Relaxed structures from a DFT study of gaseous SH(NEt2); name: (diethylamido)hydridosulfur

They can include metastable forms and fragments. An ion may have rearranged or come apart. Learned potentials proposed many of the starting structures.

The neutral form of SH(NEt2) (4 C, 11 H, 1 N and 1 S atoms, singlet), relaxed in ωB97X-D3(BJ):
17
pbc="F F F"
S -1.859 0.157 0.26
H -1.8 1.48 0.568
C 0.251 -1.012 2.286
C 0.623 -0.037 1.18
N -0.222 -0.162 -0.012
C 0.34 0.524 -1.18
C -0.322 0.123 -2.489
H 0.961 -0.92 3.123
H -0.76 -0.817 2.671
H 0.282 -2.047 1.912
H 0.605 1.007 1.562
H 1.657 -0.235 0.853
H 0.293 1.626 -1.044
H 1.409 0.256 -1.216
H -0.263 -0.968 -2.631
H 0.187 0.613 -3.334
H -1.382 0.414 -2.51

The cation of SH(NEt2) (4 C, 11 H, 1 N and 1 S atoms, charge +1, doublet), relaxed in ωB97X-D3(BJ):
17
pbc="F F F"
S -1.821 0.405 0.685
H -2.28 1.163 -0.33
C 0.173 -1.023 2.235
C 0.74 -0.31 1.023
N -0.261 0.402 0.206
C 0.171 0.986 -1.077
C -0.078 0.032 -2.242
H 1 -1.514 2.766
H -0.3 -0.325 2.942
H -0.549 -1.805 1.954
H 1.485 0.451 1.314
H 1.243 -1.014 0.339
H -0.36 1.941 -1.209
H 1.24 1.213 -0.964
H 0.455 -0.92 -2.102
H 0.293 0.497 -3.168
H -1.15 -0.178 -2.372

The anion of SH(NEt2) (4 C, 11 H, 1 N and 1 S atoms, charge -1, doublet), relaxed in ωB97X-D3(BJ):
17
pbc="F F F"
S -2.651 -2.082 -0.428
H -3.314 -1.004 0.031
C 1.076 -0.571 2.298
C 0.11 -0.158 1.194
N 0.798 0.217 -0.012
C -0.127 0.59 -1.048
C 0.583 0.975 -2.339
H 0.527 -0.869 3.207
H 1.685 -1.429 1.971
H 1.763 0.252 2.558
H -0.607 -0.976 0.949
H -0.535 0.68 1.535
H -0.837 -0.256 -1.207
H -0.772 1.425 -0.693
H 1.259 1.834 -2.184
H -0.145 1.241 -3.123
H 1.188 0.132 -2.708

The neutral form of S(NEt2) (4 C, 10 H, 1 N and 1 S atoms, doublet), relaxed in ωB97X-D3(BJ):
16
pbc="F F F"
S -2.299 -0.639 0.391
C 0.209 -0.935 -2.038
C -0.299 0.23 -1.193
N -0.75 -0.208 0.128
C 0.241 -0.245 1.203
C 0.328 1.084 1.946
H 0.544 -0.58 -3.025
H 1.057 -1.443 -1.551
H -0.595 -1.671 -2.185
H 0.493 0.986 -1.054
H -1.146 0.723 -1.688
H 1.217 -0.511 0.763
H -0.044 -1.053 1.891
H 0.609 1.905 1.267
H -0.646 1.327 2.397
H 1.081 1.031 2.748

The cation of S(NEt2) (4 C, 10 H, 1 N and 1 S atoms, charge +1, singlet), relaxed in ωB97X-D3(BJ):
16
pbc="F F F"
S 0.549 -0.258 1.759
C 0.165 2.47 0.621
C -0.112 1.309 -0.304
N 0.091 -0.043 0.296
C -0.187 -1.169 -0.645
C 0.01 -2.551 -0.068
H -0.501 2.468 1.496
H 1.209 2.482 0.967
H -0.016 3.397 0.058
H -1.153 1.303 -0.667
H 0.537 1.32 -1.194
H 0.471 -0.98 -1.509
H -1.222 -1.002 -0.987
H 1.047 -2.72 0.256
H -0.664 -2.745 0.779
H -0.222 -3.279 -0.859

The anion of S(NEt2) (4 C, 10 H, 1 N and 1 S atoms, charge -1, singlet), relaxed in ωB97X-D3(BJ):
16
pbc="F F F"
S -0.966 -0.219 1.808
C 0.379 2.396 0.561
C -0.164 1.247 -0.279
N 0.033 -0.049 0.35
C -0.233 -1.115 -0.603
C 0.237 -2.476 -0.106
H -0.124 2.403 1.539
H 1.461 2.266 0.734
H 0.213 3.365 0.056
H -1.246 1.425 -0.489
H 0.361 1.236 -1.256
H 0.301 -0.872 -1.545
H -1.321 -1.167 -0.845
H 1.323 -2.46 0.088
H -0.274 -2.716 0.838
H 0.019 -3.263 -0.851
